Relaxed structures from a DFT study of interstitial H in amorphous InGaZnO4 of low density (4.75 g/cm³)

They can include metastable forms and reference structures, such as a clean host or a free molecule. Learned potentials proposed many of the starting structures, and made any amorphous part.

A periodic cell (Ga24HIn24O96Zn24, charge +1), relaxed in r2SCAN:
169
Lattice="13.8357 0 0 0 13.8357 0 0 0 13.8357" pbc="T T T"
O 8.585 8.599 0.174
O 5.323 11.475 0.232
O 6.978 5.254 0.291
O 13.275 10.256 0.282
In 2.882 7.369 0.421
O 11.783 7.903 0.627
Zn 1.375 10.551 0.58
O 3.05 9.553 0.685
O 10.229 11.298 0.748
O 0.855 7.509 0.788
Zn 8.703 4.625 0.932
Ga 8.655 10.297 1.03
O 9.788 6.137 1.298
In 11.529 9.82 1.366
O 8.778 2.82 1.556
Zn 5.782 5.586 1.67
Zn 8.033 13.414 1.671
O 13.3 5.4 1.816
O 4.174 6.747 1.87
Zn 11.594 6.268 1.998
Zn 8.544 7.557 1.967
O 7.595 11.438 1.99
Ga 5.772 11.807 1.974
O 6.08 13.614 2.173
O 9.583 9.265 2.495
Zn 0.642 6.721 2.611
O 1.234 10.856 2.562
O 7.077 6.673 2.725
O 4.742 4.399 3.024
Ga 8.435 2.269 3.21
O 4.594 11.253 3.224
O 8.807 0.42 3.26
O 12.078 10.449 3.273
Ga 3.843 5.943 3.5
Ga 2.805 10.991 3.501
O 6.648 2.309 3.589
Ga 13.804 9.999 3.575
Ga 5.936 0.617 3.762
O 0.155 8.178 3.808
O 11.219 6.742 3.858
O 2.114 6.27 4.066
In 10.305 10.079 4.329
O 4.383 1.365 4.357
Ga 5.072 3.178 4.366
Ga 6.605 6.996 4.442
O 3.095 9.381 4.37
O 9.191 3.117 4.739
O 6.499 8.796 4.665
Zn 9.676 6.923 4.845
Zn 4.901 9.841 4.768
O 2.35 12.313 4.771
Ga 8.589 13.302 4.817
Zn 12.66 7.149 4.948
O 4.915 6.438 4.963
O 8.866 11.505 4.971
O 6.795 13.589 5.222
Zn 3.253 0.111 5.25
O 8.056 6.066 5.282
In 1.742 8.229 5.395
O 0.355 10.206 5.424
O 1.689 1.337 5.54
O 3.588 3.792 5.582
O 9.288 8.73 5.582
Zn 10.49 2.075 5.667
Ga 8.046 4.267 5.669
O 13.356 13.125 5.682
O 9.96 0.22 5.847
O 6.278 3.842 5.774
Zn 1.866 5.346 5.766
In 7.595 10.029 5.878
Ga 0.969 11.901 5.874
O 12.404 2.175 5.994
Ga 0.022 1.01 6.128
O 0.335 6.702 6.166
O 11.275 10.717 6.173
O 5.774 10.962 6.163
In 11.387 12.694 6.367
Ga 2.497 2.653 6.523
O 11.72 8.014 6.55
Ga 5.886 12.711 6.645
Zn 13.074 3.888 6.69
In 4.947 5.158 6.741
Zn 12.784 9.704 6.77
O 1.108 3.903 6.93
O 4.293 13.537 6.901
O 11.655 5.061 6.996
O 2.544 8.82 7.246
O 8.661 4.148 7.45
O 3.009 5.82 7.364
In 10.008 8.716 7.646
O 1.162 11.748 7.669
O 5.633 6.908 7.782
In 12.848 6.831 7.865
O 7.979 9.603 7.946
O 0.073 1.126 8.025
O 3.03 1.931 8.102
O 10.529 2.447 8.055
Ga 10.38 4.447 8.144
O 7.013 12.756 8.121
Zn 12.06 1.4 8.206
O 11.747 13.315 8.335
O 8.994 7.035 8.373
In 3.726 7.594 8.369
O 13.53 9.017 8.429
Zn 1.479 9.936 8.424
H 9.757 2.074 8.505
O 5.27 3.905 8.527
In 3.617 13.712 8.84
In 7.255 3.667 8.891
In 1.754 5.033 8.885
In 7.075 7.841 8.899
In 0.248 13.101 8.96
O 10.842 10.084 9.078
Zn 7.894 11.126 9.081
O 13.624 5.398 9.176
O 3.849 11.601 9.269
Ga 3.979 2.88 9.351
Ga 7.683 13.71 9.525
O 7.548 1.72 9.646
O 11.65 7.436 9.562
O 10.694 4.797 9.875
O 2.5 6.766 9.906
O 4.984 8.548 9.896
Ga 12.302 9.178 9.865
In 11.071 12.026 9.861
O 9.056 12.539 9.888
Ga 4.931 10.42 10.095
O 13.191 11.689 10.141
O 1.967 13.42 10.081
O 4.65 1.369 10.163
O 2.82 3.935 10.28
O 7.712 5.006 10.342
O 1.826 9.648 10.325
In 9.357 6.422 10.353
O 6.674 10.724 10.514
In 12.456 5.959 10.866
O 7.807 7.832 10.862
In 2.365 11.583 11.027
Ga 6.208 1.492 11.122
Ga 1.752 7.968 11.09
O 6.704 13.567 11.161
Ga 4.961 7.63 11.619
O 12.422 9.457 11.641
Zn 3.261 5.154 11.724
O 5.105 5.818 11.675
O 0.232 7.169 11.845
O 4.261 10.968 11.804
O 11.336 12.505 11.902
O 10.552 6.416 12.038
In 6.909 4.68 12.213
O 3.224 8.006 12.254
Zn 7.638 9.059 12.321
In 13.096 11.347 12.267
In 6.353 11.895 12.289
O 6.597 2.593 12.454
O 12.649 4.659 12.504
Zn 10.766 4.45 12.621
O 5.723 8.793 12.834
O 1.265 11.654 12.757
O 9.08 3.795 12.87
O 8.117 10.995 12.93
In 9.637 12.475 12.97
Zn 13.243 8.4 13.217
O 2.313 5.426 13.325
Ga 4.39 9.982 13.411
Zn 8.339 2.104 13.571
Zn 10.11 7.402 13.58
O 8.523 0.172 13.743
In 0.281 5.561 13.709

A periodic cell (Ga24HIn24O96Zn24, charge +1), relaxed in HSE06:
169
Lattice="13.8357 0 0 0 13.8357 0 0 0 13.8357" pbc="T T T"
O 8.58 8.607 0.174
O 5.324 11.471 0.206
O 6.971 5.243 0.275
O 13.269 10.272 0.259
In 2.864 7.356 0.405
O 11.785 7.923 0.638
O 3.02 9.542 0.626
Zn 1.369 10.598 0.568
O 10.225 11.291 0.743
O 0.853 7.467 0.787
Zn 8.71 4.627 0.894
Ga 8.655 10.294 1.031
O 9.784 6.14 1.302
In 11.535 9.834 1.353
O 8.783 2.826 1.541
Zn 5.777 5.591 1.661
Zn 8.025 13.411 1.655
O 13.293 5.383 1.823
O 4.145 6.731 1.856
Ga 5.761 11.809 1.949
Zn 11.582 6.251 2.023
Zn 8.528 7.554 1.952
O 7.58 11.437 1.962
O 6.07 13.609 2.167
O 9.578 9.274 2.494
Zn 0.649 6.705 2.614
O 1.233 10.856 2.56
O 7.056 6.69 2.726
O 4.732 4.394 3.022
O 8.793 0.429 3.244
Ga 8.412 2.277 3.181
O 4.582 11.232 3.183
O 12.076 10.424 3.258
Ga 3.844 5.938 3.498
Ga 2.799 11 3.505
O 6.637 2.311 3.572
Ga 13.804 9.994 3.566
Ga 5.931 0.623 3.748
O 0.161 8.176 3.808
O 11.227 6.685 3.894
O 2.123 6.272 4.081
O 4.384 1.366 4.348
In 10.293 10.091 4.312
Ga 5.071 3.181 4.365
O 3.088 9.402 4.384
Ga 6.611 6.98 4.45
O 9.192 3.118 4.699
O 6.494 8.775 4.706
Zn 4.912 9.849 4.748
O 2.342 12.325 4.761
Ga 8.584 13.298 4.792
Zn 9.697 6.932 4.893
O 8.85 11.502 4.947
O 4.926 6.412 4.961
Zn 12.668 7.158 4.954
O 6.799 13.605 5.21
Zn 3.241 0.129 5.252
O 8.071 6.05 5.275
In 1.741 8.24 5.388
O 0.35 10.211 5.41
O 1.673 1.358 5.55
Zn 10.532 2.034 5.479
O 3.606 3.782 5.594
O 9.299 8.75 5.588
Ga 8.072 4.258 5.682
O 13.359 13.133 5.661
O 9.995 0.208 5.772
O 6.3 3.846 5.767
Zn 1.87 5.359 5.787
In 7.596 10.03 5.871
Ga 0.963 11.902 5.86
Ga 0.017 1.004 6.145
O 12.366 2.151 6.05
O 11.284 10.73 6.124
O 5.795 10.99 6.13
O 0.342 6.723 6.18
In 11.401 12.692 6.34
Ga 2.495 2.666 6.532
O 11.707 8.002 6.566
Ga 5.888 12.73 6.633
Zn 13.077 3.869 6.728
In 4.963 5.144 6.742
Zn 12.77 9.702 6.757
O 1.109 3.907 6.938
O 4.289 13.538 6.903
O 11.66 5.024 7.066
O 2.552 8.812 7.232
O 3.031 5.792 7.377
O 8.71 4.104 7.456
In 9.999 8.72 7.654
O 1.15 11.747 7.652
O 5.634 6.902 7.789
In 12.849 6.831 7.869
O 7.966 9.611 7.933
O 0.057 1.098 8.026
O 3.042 1.938 8.101
O 7.002 12.786 8.116
Zn 12.035 1.357 8.237
Ga 10.412 4.387 8.224
In 3.731 7.588 8.342
O 11.728 13.279 8.299
O 10.567 2.451 8.44
O 8.981 7.069 8.402
O 13.531 9.037 8.414
Zn 1.489 9.931 8.418
O 5.309 3.881 8.513
In 3.629 13.718 8.842
In 7.287 3.646 8.882
In 1.761 5.056 8.904
In 7.065 7.86 8.888
In 0.267 13.093 8.954
H 9.895 2.134 9.052
O 10.85 10.093 9.053
Zn 7.862 11.144 9.061
O 13.639 5.421 9.185
Ga 3.998 2.886 9.338
O 3.853 11.618 9.278
Ga 7.689 13.72 9.523
O 11.676 7.453 9.555
O 7.556 1.722 9.679
O 2.467 6.82 9.845
Ga 12.308 9.193 9.846
In 11.063 12.029 9.845
O 10.692 4.847 9.937
O 4.966 8.544 9.888
O 9.055 12.544 9.853
Ga 4.908 10.411 10.095
O 13.174 11.734 10.139
O 1.979 13.419 10.067
O 4.656 1.373 10.157
O 2.85 3.956 10.267
O 7.722 4.969 10.35
O 1.822 9.678 10.334
In 9.323 6.43 10.368
O 6.65 10.726 10.496
In 12.469 6.003 10.868
O 7.764 7.821 10.854
In 2.367 11.604 11.035
Ga 6.203 1.479 11.13
Ga 1.751 7.984 11.072
O 6.703 13.558 11.159
Ga 4.951 7.611 11.603
O 12.43 9.484 11.616
O 5.104 5.799 11.681
Zn 3.279 5.093 11.783
O 0.236 7.199 11.839
O 4.247 10.964 11.799
O 11.315 12.492 11.889
O 10.538 6.45 12.031
In 6.899 4.654 12.208
O 3.214 7.944 12.238
In 13.091 11.363 12.248
Zn 7.621 9.042 12.33
In 6.355 11.881 12.267
O 6.58 2.582 12.458
Zn 10.757 4.454 12.516
O 12.655 4.688 12.481
O 1.246 11.702 12.742
O 9.084 3.785 12.848
O 5.7 8.783 12.816
O 8.117 11.001 12.911
In 9.639 12.464 12.973
Zn 13.235 8.411 13.208
O 2.289 5.388 13.347
Ga 4.387 9.979 13.4
Zn 8.354 2.098 13.561
Zn 10.122 7.402 13.598
O 8.553 0.167 13.737
In 0.269 5.533 13.726

A periodic cell (Ga24HIn24O96Zn24, charge -1), relaxed in r2SCAN:
169
Lattice="13.8357 0 0 0 13.8357 0 0 0 13.8357" pbc="T T T"
O 8.547 8.577 0.154
O 5.26 11.489 0.155
O 7.038 5.289 0.328
O 13.268 10.233 0.259
In 2.839 7.318 0.418
O 2.979 9.499 0.539
Zn 1.36 10.605 0.522
O 11.746 7.897 0.6
O 10.162 11.247 0.596
O 0.819 7.471 0.779
Zn 8.736 4.605 0.981
Ga 8.615 10.275 0.986
O 9.777 6.153 1.318
In 11.485 9.829 1.3
O 8.861 2.815 1.604
Zn 5.804 5.61 1.672
Zn 8.069 13.382 1.651
O 13.25 5.377 1.819
O 4.173 6.744 1.85
O 7.554 11.417 1.924
Ga 5.744 11.831 1.894
Zn 11.581 6.305 2.007
Zn 8.547 7.571 1.977
O 6.098 13.623 2.12
O 9.57 9.291 2.47
O 1.251 10.872 2.507
Zn 0.626 6.675 2.599
O 7.037 6.761 2.724
O 4.762 4.391 3.007
O 8.801 0.401 3.244
O 12.074 10.464 3.192
O 4.587 11.285 3.17
Ga 8.489 2.26 3.255
Ga 3.849 5.927 3.479
Ga 13.798 9.995 3.488
Ga 2.803 11.016 3.483
O 6.679 2.31 3.555
Ga 5.973 0.615 3.722
O 0.148 8.172 3.745
O 11.209 6.83 3.851
O 2.113 6.241 4.03
O 4.411 1.35 4.312
O 3.118 9.392 4.307
In 10.34 10.085 4.315
Ga 5.1 3.165 4.356
Ga 6.592 7.04 4.455
O 6.469 8.836 4.712
O 9.221 3.113 4.771
Zn 4.887 9.916 4.804
O 2.374 12.321 4.772
Ga 8.623 13.316 4.825
O 4.91 6.438 4.937
Zn 9.674 6.948 4.859
O 8.877 11.508 4.921
Zn 12.658 7.177 4.959
O 8.052 6.084 5.245
O 6.819 13.611 5.204
Zn 3.306 0.116 5.291
In 1.727 8.25 5.318
O 0.362 10.215 5.314
O 3.638 3.769 5.588
O 9.298 8.762 5.572
O 13.383 13.18 5.595
O 1.771 1.321 5.656
O 12.539 2.272 5.683
O 6.316 3.846 5.741
Ga 8.086 4.284 5.673
O 10.015 0.228 5.792
Zn 10.532 2.129 5.843
Zn 1.889 5.357 5.762
Ga 0.945 11.91 5.819
In 7.608 10.077 5.87
Ga 0.029 1.074 6.072
O 0.352 6.706 6.13
O 11.338 10.75 6.125
O 5.792 11.039 6.18
In 11.445 12.731 6.335
O 11.764 8.081 6.543
Ga 2.543 2.682 6.599
Zn 13.072 3.894 6.581
In 5.01 5.165 6.723
Ga 5.917 12.797 6.677
Zn 12.869 9.783 6.802
O 1.131 3.925 6.936
O 4.31 13.593 6.944
O 11.712 5.139 6.957
O 2.534 8.816 7.13
O 3.074 5.792 7.342
O 8.7 4.266 7.442
In 10.048 8.76 7.633
O 0.877 11.605 7.597
O 5.672 6.999 7.661
O 10.628 2.495 7.818
In 12.866 6.846 7.853
O 8.009 9.656 7.928
O 0.015 1.133 7.979
O 7.192 12.861 8.047
Ga 10.499 4.32 8.092
O 3.145 2.079 8.218
Zn 12.007 1.419 8.264
In 3.74 7.629 8.253
O 11.738 13.31 8.325
O 8.992 7.113 8.357
O 13.592 8.989 8.42
O 5.403 4.009 8.534
Zn 1.587 9.887 8.508
In 7.396 3.651 8.9
In 1.738 5.107 8.851
In 7.08 7.887 8.875
In 0.253 13.098 8.885
In 3.756 0.102 8.981
O 10.93 10.101 9.036
Zn 7.841 11.185 9.036
O 3.295 10.777 9.147
O 13.599 5.363 9.157
Ga 4.082 3.116 9.442
O 2.283 6.989 9.643
O 11.676 7.446 9.565
Ga 7.713 13.751 9.57
O 7.477 1.739 9.715
H 4.942 12.889 9.712
O 10.712 4.789 9.83
In 11.078 12.029 9.842
O 5.004 8.365 9.917
Ga 12.381 9.179 9.864
Ga 4.752 10.246 10.023
O 9.024 12.502 10.017
O 2.005 13.326 9.963
O 13.204 11.746 10.158
O 2.851 4.149 10.303
In 9.38 6.419 10.292
O 6.472 10.754 10.315
O 7.763 4.989 10.388
O 4.613 1.707 10.458
O 1.303 9.609 10.637
In 12.425 5.893 10.831
O 7.82 7.838 10.839
In 2.217 11.488 10.981
Ga 1.648 7.895 11.093
Ga 6.236 1.543 11.232
O 6.805 13.626 11.264
Ga 4.953 7.495 11.619
O 12.31 9.455 11.652
O 4.173 10.921 11.729
O 5.137 5.69 11.771
Zn 3.279 5.073 11.935
O 0.167 7.041 11.896
O 11.305 12.496 11.885
O 10.527 6.377 12.022
In 6.218 11.867 12.124
O 3.168 7.692 12.182
In 13.071 11.333 12.247
In 6.998 4.63 12.267
Zn 7.592 9.012 12.313
O 12.634 4.58 12.482
O 6.676 2.57 12.614
Zn 10.768 4.417 12.614
O 5.653 8.746 12.794
O 7.975 10.96 12.818
O 1.221 11.781 12.775
In 9.513 12.42 12.799
O 9.101 3.774 12.916
Zn 13.196 8.389 13.172
Ga 4.367 9.977 13.363
O 2.27 5.289 13.486
Zn 8.392 2.067 13.64
Zn 10.078 7.37 13.555
In 0.219 5.532 13.704
O 8.622 0.154 13.764

A periodic cell (Ga24HIn24O96Zn24, charge -1), relaxed in HSE06:
169
Lattice="13.8357 0 0 0 13.8357 0 0 0 13.8357" pbc="T T T"
O 5.273 11.491 0.136
O 8.553 8.583 0.157
O 13.259 10.25 0.239
O 7.03 5.261 0.331
In 2.836 7.318 0.411
O 2.972 9.501 0.508
Zn 1.355 10.627 0.517
O 11.748 7.915 0.604
O 10.163 11.236 0.624
O 0.833 7.452 0.787
Zn 8.742 4.596 0.968
Ga 8.625 10.259 1.016
O 9.781 6.149 1.312
In 11.5 9.834 1.3
O 8.871 2.812 1.616
Zn 5.795 5.605 1.675
Zn 8.065 13.379 1.661
O 13.254 5.376 1.81
O 4.15 6.731 1.847
O 7.542 11.41 1.906
Ga 5.737 11.832 1.878
Zn 11.576 6.287 2.028
Zn 8.536 7.555 1.958
O 6.093 13.615 2.128
O 9.568 9.288 2.484
O 1.246 10.864 2.509
Zn 0.638 6.669 2.604
O 7.025 6.766 2.725
O 4.747 4.386 3.012
O 4.573 11.259 3.134
O 12.073 10.434 3.192
O 8.792 0.403 3.253
Ga 8.488 2.262 3.261
Ga 3.847 5.924 3.485
Ga 13.801 9.989 3.496
Ga 2.794 11.021 3.486
O 6.68 2.316 3.557
Ga 5.976 0.626 3.718
O 0.156 8.17 3.758
O 11.216 6.775 3.88
O 2.121 6.245 4.05
O 4.414 1.354 4.303
O 3.107 9.413 4.333
In 10.329 10.105 4.312
Ga 5.095 3.168 4.359
Ga 6.597 7.025 4.458
O 6.474 8.817 4.735
O 9.212 3.112 4.778
Zn 4.902 9.916 4.774
O 2.357 12.336 4.753
Ga 8.618 13.317 4.83
O 4.92 6.42 4.941
Zn 9.689 6.957 4.896
O 8.861 11.506 4.915
Zn 12.661 7.188 4.97
O 8.061 6.074 5.238
O 6.817 13.621 5.201
Zn 3.291 0.134 5.283
In 1.728 8.259 5.33
O 0.361 10.223 5.316
O 3.64 3.765 5.603
O 9.313 8.78 5.582
O 13.376 13.19 5.592
O 1.761 1.336 5.668
O 12.548 2.281 5.657
O 6.313 3.854 5.74
Ga 8.084 4.281 5.686
O 10.02 0.22 5.783
Zn 10.544 2.127 5.83
Zn 1.891 5.366 5.785
Ga 0.936 11.921 5.809
In 7.608 10.072 5.867
Ga 0.02 1.081 6.072
O 0.36 6.726 6.146
O 11.347 10.775 6.09
O 5.808 11.05 6.149
In 11.45 12.741 6.331
Ga 2.535 2.692 6.61
Zn 13.065 3.893 6.572
O 11.754 8.082 6.56
In 5.01 5.155 6.732
Ga 5.907 12.801 6.663
Zn 12.852 9.787 6.797
O 4.297 13.582 6.933
O 1.127 3.93 6.951
O 11.722 5.149 6.981
O 2.543 8.79 7.143
O 3.082 5.774 7.367
O 8.695 4.258 7.459
In 10.039 8.753 7.645
O 0.89 11.631 7.586
O 5.668 6.979 7.693
O 10.66 2.515 7.801
In 12.874 6.857 7.857
O 7.996 9.646 7.919
O 13.822 1.114 7.976
O 7.166 12.87 8.038
Ga 10.502 4.327 8.099
O 3.153 2.071 8.214
Zn 11.975 1.386 8.304
In 3.741 7.609 8.265
O 11.705 13.296 8.318
O 8.992 7.122 8.382
O 13.591 9.009 8.414
O 5.412 3.991 8.534
Zn 1.602 9.902 8.495
In 7.394 3.647 8.914
In 1.739 5.111 8.87
In 7.079 7.888 8.875
In 0.267 13.101 8.883
In 3.753 0.094 8.967
O 10.93 10.104 9.018
Zn 7.818 11.193 9.013
O 13.614 5.396 9.169
O 3.304 10.797 9.152
Ga 4.084 3.103 9.438
O 11.696 7.451 9.563
Ga 7.708 13.753 9.556
O 7.473 1.737 9.713
O 2.295 6.983 9.658
H 4.956 12.913 9.699
O 10.708 4.798 9.835
Ga 12.378 9.184 9.848
In 11.064 12.025 9.84
O 4.994 8.367 9.921
Ga 4.747 10.244 10.028
O 9.024 12.508 9.955
O 2.013 13.322 9.954
O 13.184 11.794 10.154
O 2.855 4.14 10.295
In 9.356 6.401 10.305
O 6.462 10.759 10.306
O 7.764 4.959 10.414
O 4.614 1.709 10.465
O 1.333 9.62 10.632
In 12.431 5.913 10.829
O 7.81 7.832 10.832
In 2.233 11.498 10.981
Ga 1.653 7.904 11.093
Ga 6.234 1.529 11.231
O 6.805 13.617 11.253
Ga 4.945 7.492 11.619
O 12.326 9.482 11.627
O 4.178 10.93 11.727
O 5.139 5.689 11.784
Zn 3.286 5.045 11.942
O 0.168 7.063 11.899
O 11.283 12.474 11.883
O 10.523 6.381 12.011
In 6.236 11.861 12.113
O 3.167 7.685 12.187
In 13.075 11.349 12.228
In 6.982 4.606 12.28
Zn 7.591 9.009 12.317
O 12.648 4.6 12.466
O 6.683 2.554 12.608
Zn 10.776 4.408 12.572
O 5.646 8.748 12.784
O 7.993 10.969 12.797
O 1.213 11.795 12.755
In 9.529 12.408 12.843
O 9.116 3.761 12.919
Zn 13.185 8.404 13.158
Ga 4.37 9.983 13.354
O 2.26 5.284 13.48
Zn 8.411 2.06 13.646
Zn 10.094 7.363 13.561
In 0.224 5.529 13.707
O 8.645 0.145 13.777

A periodic cell (Ga24HIn24O96Zn24, charge -1), relaxed in r2SCAN:
169
Lattice="13.8357 0 0 0 13.8357 0 0 0 13.8357" pbc="T T T"
O 8.737 0.266 0.12
O 8.535 8.66 0.102
O 5.236 11.477 0.222
O 6.904 5.082 0.333
O 13.214 10.271 0.292
In 2.892 7.341 0.416
Zn 1.327 10.528 0.545
O 10.17 11.309 0.5
O 11.75 7.941 0.608
O 3.002 9.526 0.586
O 0.875 7.496 0.826
Ga 8.575 10.399 0.846
Zn 8.681 4.702 1.017
O 9.744 6.244 1.304
In 11.429 9.882 1.32
O 8.92 2.929 1.689
Zn 5.757 5.588 1.681
Zn 8.076 13.372 1.721
O 13.265 5.427 1.815
O 4.157 6.741 1.905
Zn 8.503 7.686 1.946
Ga 5.745 11.804 1.931
Zn 11.57 6.343 1.976
O 7.569 11.42 1.986
O 6.091 13.604 2.154
O 9.568 9.346 2.457
O 1.229 10.772 2.523
Zn 0.629 6.715 2.637
O 7.065 6.715 2.696
O 4.719 4.38 3.045
O 12.079 10.44 3.239
O 4.58 11.25 3.217
O 8.818 0.435 3.3
Ga 8.512 2.295 3.298
Ga 3.84 5.927 3.535
Ga 2.79 10.951 3.466
O 6.69 2.328 3.578
Ga 13.794 9.98 3.575
Ga 5.989 0.634 3.721
O 11.238 6.777 3.858
O 0.174 8.167 3.86
O 2.115 6.227 4.112
O 4.403 1.363 4.262
In 10.315 10.1 4.311
Ga 5.102 3.166 4.377
Ga 6.598 6.971 4.433
O 3.101 9.378 4.392
O 2.241 12.341 4.613
O 6.485 8.771 4.676
Zn 9.68 6.919 4.82
Zn 4.911 9.865 4.774
Ga 8.621 13.32 4.847
O 9.218 3.104 4.852
Zn 3.209 0.107 5.016
O 4.929 6.388 4.993
Zn 12.667 7.14 4.986
O 8.867 11.511 4.964
O 6.819 13.63 5.216
O 8.065 6.063 5.255
In 1.764 8.203 5.429
O 0.382 10.251 5.42
O 1.692 1.245 5.626
O 9.333 8.725 5.579
O 3.619 3.686 5.651
Ga 8.08 4.278 5.735
O 12.486 2.212 5.8
O 6.309 3.828 5.772
Zn 1.901 5.267 5.811
In 7.626 9.997 5.85
Ga 0.925 11.977 5.821
O 13.261 13.106 5.791
O 9.93 0.23 5.92
Zn 10.486 2.113 5.949
O 5.83 10.971 6.146
Ga 13.808 1.003 6.16
O 0.377 6.657 6.184
O 11.272 10.715 6.169
Ga 2.544 2.531 6.62
O 11.787 8.015 6.59
Ga 5.906 12.738 6.59
In 11.241 12.672 6.568
O 4.212 13.383 6.646
Zn 13.094 3.816 6.675
In 4.978 5.073 6.797
Zn 12.803 9.729 6.761
O 1.161 3.814 6.985
O 11.716 5.051 7.014
O 2.654 8.768 7.243
O 3.041 5.74 7.402
O 8.662 4.253 7.513
O 1.427 12.037 7.6
In 10.057 8.746 7.665
O 5.662 6.823 7.826
O 10.579 2.46 7.947
In 12.88 6.719 7.853
O 7.951 9.587 7.919
O 0.072 1.19 8.066
O 3.157 1.705 8.148
Ga 10.456 4.303 8.165
O 6.747 12.887 8.222
Zn 12.06 1.496 8.332
O 13.735 9.265 8.345
In 3.749 7.498 8.414
Zn 1.749 10.011 8.433
In 3.234 13.194 8.392
O 11.888 13.358 8.435
O 5.319 3.761 8.536
O 9.042 7.113 8.464
O 9.292 12.411 8.691
In 7.329 3.538 8.93
In 1.789 4.895 8.92
In 7.086 7.851 8.895
Zn 7.649 11.209 8.902
In 0.185 13.125 8.985
O 10.998 10.027 9.053
O 3.602 11.187 9.102
O 13.671 5.299 9.209
Ga 8.12 13.761 9.192
Ga 4.084 2.703 9.387
O 7.386 1.582 9.539
O 11.942 7.502 9.542
Ga 12.564 9.265 9.812
In 11.024 11.968 9.786
O 10.733 4.862 9.864
O 2.515 6.643 9.938
O 4.996 8.469 9.928
Ga 4.862 10.343 10.121
O 2.002 13.307 10.065
O 13.233 11.64 10.157
O 2.893 3.791 10.287
O 7.727 4.894 10.396
In 9.276 6.351 10.4
O 1.724 9.526 10.399
O 6.571 10.858 10.455
O 4.813 1.427 10.559
In 12.465 5.958 10.855
O 7.696 7.8 10.904
Ga 1.775 7.848 11.132
In 2.206 11.464 11.082
O 8.294 13.577 11.06
H 4.157 1.187 11.226
Ga 6.719 0.969 11.344
Ga 5.051 7.521 11.646
O 12.504 9.44 11.619
Zn 3.289 5.088 11.723
O 5.15 5.7 11.713
O 4.132 10.924 11.759
O 11.204 12.453 11.782
O 0.25 7.104 11.921
O 10.557 6.474 12.017
O 3.275 7.85 12.242
Zn 7.541 9.221 12.224
In 6.152 12.296 12.224
In 6.932 4.472 12.254
In 12.963 11.364 12.297
O 6.897 2.374 12.47
O 12.658 4.667 12.515
Zn 10.798 4.523 12.695
In 9.398 12.615 12.735
O 5.7 8.763 12.839
O 1.142 11.73 12.8
O 7.885 11.097 12.889
O 9.131 3.881 12.974
Zn 13.214 8.409 13.209
O 2.319 5.362 13.335
Ga 4.4 9.985 13.378
Zn 10.062 7.468 13.546
Zn 8.5 2.147 13.725
In 0.288 5.576 13.714
